Relaxed surfaces of Ga2Zn2S5 (P1)

Miller indices refer to the conventional cell with roughly a = 6.5 Å, b = 5.3 Å, c = 17.9 Å, alpha = 81.5°, beta = 86.5°, gamma = 65.9°. A slab's termination, or an adsorbate's site, needn't be the most stable one. Unless it was free, the lattice is the bulk crystal's, which may come from another functional.

A (101) slab (12 Ga, 30 S and 12 Zn atoms), relaxed in r2SCAN with the first 19 atoms held:
54
Lattice="5.3121 0 0 0.0275 18.7517 0 0 0 23.3798" pbc="T T F"
Ga 2.594 1.882 10.725
S 1.273 3.763 10.731
Ga 2.688 5.673 10.697
S 1.336 11.202 10.749
S 1.364 15.035 10.738
S 1.268 0.059 10.763
S 1.295 7.451 10.784
Zn 2.778 9.27 10.78
Zn 2.642 13.135 10.752
Zn 2.789 16.904 10.759
S 3.971 1.864 12.596
Ga 5.273 3.774 12.616
Zn 5.281 15.098 12.599
S 4.103 17.017 12.601
S 3.96 5.623 12.664
Ga 0.076 7.535 12.739
S 3.971 9.29 12.745
Zn 0.016 11.13 12.718
S 3.993 13.096 12.665
S 1.996 3.835 6.149
S 1.583 7.405 6.42
S 1.448 15.084 6.806
S 1.12 0.301 6.891
S 1.243 11.126 6.983
Ga 2.332 2.049 7.33
Ga 2.553 5.679 7.252
Zn 2.246 13.158 7.334
Zn 2.404 9.197 7.419
Zn 0.155 15.156 8.584
Ga 5.251 11.174 8.826
S 3.99 16.953 8.771
Ga 0.048 18.701 8.798
S 3.985 2.01 8.943
S 3.991 5.567 8.944
S 4.117 9.22 8.916
S 4.044 13.115 8.889
S 1.378 0.024 14.367
Ga 2.578 1.874 14.447
S 1.35 3.869 14.483
Ga 2.629 13.025 14.543
S 1.394 14.993 14.545
Zn 2.837 16.882 14.461
S 1.308 7.341 14.592
S 1.446 11.115 14.554
Zn 5.069 18.698 15.842
Ga 4.984 3.939 16.004
Zn 4.971 14.988 16.014
Ga 5.075 7.582 16.117
Zn 5.064 11.078 16.058
S 3.902 1.984 16.354
S 3.884 13.054 16.465
S 3.945 16.923 16.561
S 4.247 5.649 17.054
S 4.255 9.297 17.123

A (001) slab (6 Ga, 15 S and 6 Zn atoms), relaxed in r2SCAN with the first 13 atoms held:
27
Lattice="5.3121 0 0 2.65 5.9315 0 0 0 30.5731" pbc="T T F"
S 1.293 1.681 11.637
Zn 5.411 3.569 12.3
S 6.725 5.352 12.776
Zn 2.721 1.12 13.383
S 3.986 2.956 14.066
Zn 2.591 4.742 14.596
S 1.353 0.593 15.286
Zn 5.265 2.368 15.872
S 6.616 4.169 16.515
Ga 5.236 5.917 17.132
S 3.959 1.752 17.704
Zn 2.638 3.596 18.397
S 4.065 5.312 18.932
S 3.941 5.297 6.893
Ga 5.542 0.937 7.983
S 1.335 2.919 8.061
Ga 5.172 4.634 8.656
S 3.866 0.514 9.378
Ga 2.619 2.425 10.045
S 3.939 4.194 10.483
Zn 5.393 1.196 19.591
S 6.638 3.026 20.148
S 3.916 0.54 21.252
Ga 2.63 2.424 21.957
Ga 0.327 0.062 22.625
S 3.954 4.061 22.719
S 1.346 1.693 23.662
